Relaxed structures from a DFT study of an interstitial O2 molecule in amorphous InGaZnO4 of low density (5.24 g/cm³)

They can include metastable forms and reference structures, such as a clean host or a free molecule. Learned potentials proposed many of the starting structures, and made any amorphous part.

A periodic cell (Ga24In24O98Zn24, charge -2), relaxed in HSE06:
170
Lattice="13.4899 0 0 0 13.4899 0 0 0 13.4899" pbc="T T T"
O 11.834 0.174 0.002
In 4.94 2.938 0.109
Ga 0.127 4.151 0.095
O 11.758 8.374 0.053
O 5.692 0.983 0.445
O 10.012 11.276 0.367
O 9.399 2.836 0.624
O 7.321 9.613 0.622
Zn 8.275 12.397 0.675
O 3.057 2.256 0.841
Ga 7.637 7.696 0.867
In 7.595 1.888 0.981
O 7.892 5.808 1.026
O 5.468 11.913 1.09
O 2.596 6.592 1.55
O 0.544 9.142 1.463
In 4.152 0.122 1.645
O 8.926 0.42 1.607
O 10.857 4.869 1.627
Zn 0.748 6.112 1.683
O 6.238 3.247 1.817
O 0.675 4.069 1.829
Ga 12.39 8.434 1.8
O 6.699 12.049 1.828
Zn 10.863 0.447 1.874
O 3.128 10.461 1.951
Zn 2.343 8.67 2.088
Ga 10.342 10.941 2.214
Ga 10.117 3.293 2.25
Ga 7.168 10.274 2.328
O 11.4 2.11 2.742
In 1.926 2.673 2.69
In 7.121 4.87 2.744
O 12.811 6.889 2.713
O 7.568 8.081 2.74
O 11.059 9.312 2.678
O 5.5 6.248 2.783
O 11.353 12.296 2.88
O 2.641 0.746 2.96
Ga 11.404 5.776 3.105
O 8.791 10.569 3.093
O 8.689 3.477 3.321
In 3.549 5.844 3.321
O 5.67 9.827 3.272
Ga 4.154 10.889 3.416
O 3.591 7.969 3.544
Ga 5.692 7.97 3.455
Zn 9.368 8.574 3.591
O 4.586 12.677 3.586
O 3.311 3.827 3.684
O 0.565 2.149 4.237
Ga 12.299 2.705 4.25
O 10.323 6.829 4.197
O 11.976 4.533 4.38
Ga 3.55 0.394 4.51
Zn 11.987 11.792 4.566
O 7.388 5.324 4.781
O 3.313 10.447 4.976
Zn 8.637 3.703 5.183
O 5.682 7.952 5.344
O 4.376 1.767 5.381
Zn 3.454 8.571 5.378
Ga 3.872 3.577 5.542
O 3.798 5.606 5.462
Zn 8.83 6.494 5.531
O 11.827 1.514 5.585
O 8.724 8.763 5.56
O 0.091 12.236 5.56
In 0.405 0.774 5.816
Zn 2.097 11.532 5.948
O 11.435 10.591 5.961
O 2.626 13.4 6.036
In 5.775 5.874 6.101
In 11.688 5.96 6.084
O 9.877 4.934 6.226
Ga 7.07 8.591 6.398
O 5.534 3.873 6.535
Ga 10.24 9.348 6.557
O 8.731 2.575 6.727
O 2.426 3.671 6.71
Zn 2.065 5.694 6.732
O 0.055 5.847 6.829
O 2.538 7.727 6.774
Zn 10.431 1.448 6.88
O 10.991 7.749 7.036
Zn 4.255 0.834 7.121
O 7.428 6.834 7.057
Zn 13.064 10.977 7.131
O 1.444 10.518 7.421
O 6.128 0.721 7.698
O 0.571 1.474 7.692
In 6.818 2.73 7.688
O 6.451 9.591 7.75
Ga 9.761 4.118 7.896
Ga 1.782 8.841 7.988
Ga 1.97 2.612 8.121
O 9.57 10.123 8.098
O 10.255 0.079 8.188
Zn 10.533 11.769 8.382
O 10.974 2.764 8.46
Zn 13.467 6.441 8.635
O 3.441 1.64 8.679
O 8.053 4.326 8.661
O 10.825 5.5 8.659
O 5.162 6.678 8.657
O 2.118 5.76 8.796
O 0.219 8.357 8.789
Zn 10.511 7.424 8.905
Zn 5.077 8.856 8.921
O 12.295 11.174 8.875
Zn 12.881 2.214 9.042
In 7.176 6.258 9.111
Ga 6.837 0.083 9.262
In 7.956 9.691 9.326
Ga 3.521 6.692 9.435
O 3.153 8.609 9.405
O 7.631 11.95 9.522
O 5.87 3.083 9.601
O 1.043 3.195 9.587
O 8.694 7.609 9.576
O 8.091 1.375 9.799
In 10.184 1.239 9.949
Ga 4.589 1.881 10.096
In 12.697 9.673 10.144
Zn 11.245 4.611 10.276
O 6.342 8.77 10.345
O 13.055 5.66 10.409
O 5.406 0.241 10.467
O 12.166 1.302 10.61
In 7.723 3.298 10.676
In 1.489 4.885 10.659
O 11.169 8.307 10.658
O 9.876 3.25 11.046
O 7.544 5.501 11.072
Ga 8.477 12.055 11.145
O 2.976 6.427 11.229
O 10.112 12.862 11.195
Zn 2.267 8.451 11.282
O 8.631 10.222 11.346
Zn 9.058 6.809 11.363
O 0.388 8.604 11.554
O 3.867 2.29 11.719
O 10.67 5.783 11.85
In 12.427 7.039 11.98
O 12.011 10.726 12.064
O 5.025 10.858 12.058
In 6.446 9.372 12.269
Ga 12.591 1.43 12.354
O 1.528 3.844 12.433
In 5.444 12.902 12.407
O 0.924 1.032 12.509
In 10.231 9.379 12.492
O 1.553 10.999 12.534
O 7.513 12.796 12.464
Ga 2.312 2.219 12.638
O 6.938 3.19 12.629
Ga 11.141 12.245 12.596
Zn 1.552 12.8 12.639
In 6.67 5.333 12.926
O 8.844 7.884 12.921
O 12.245 3.123 12.983
In 10.367 4.146 12.987
O 3.192 8.65 12.967
Zn 0.157 9.806 13.138
O 4.681 4.933 13.22
O 5.985 7.432 13.23
In 3.842 6.757 13.285
O 3.421 12.903 13.284
O 13.461 5.942 13.377
In 3.457 10.678 13.416
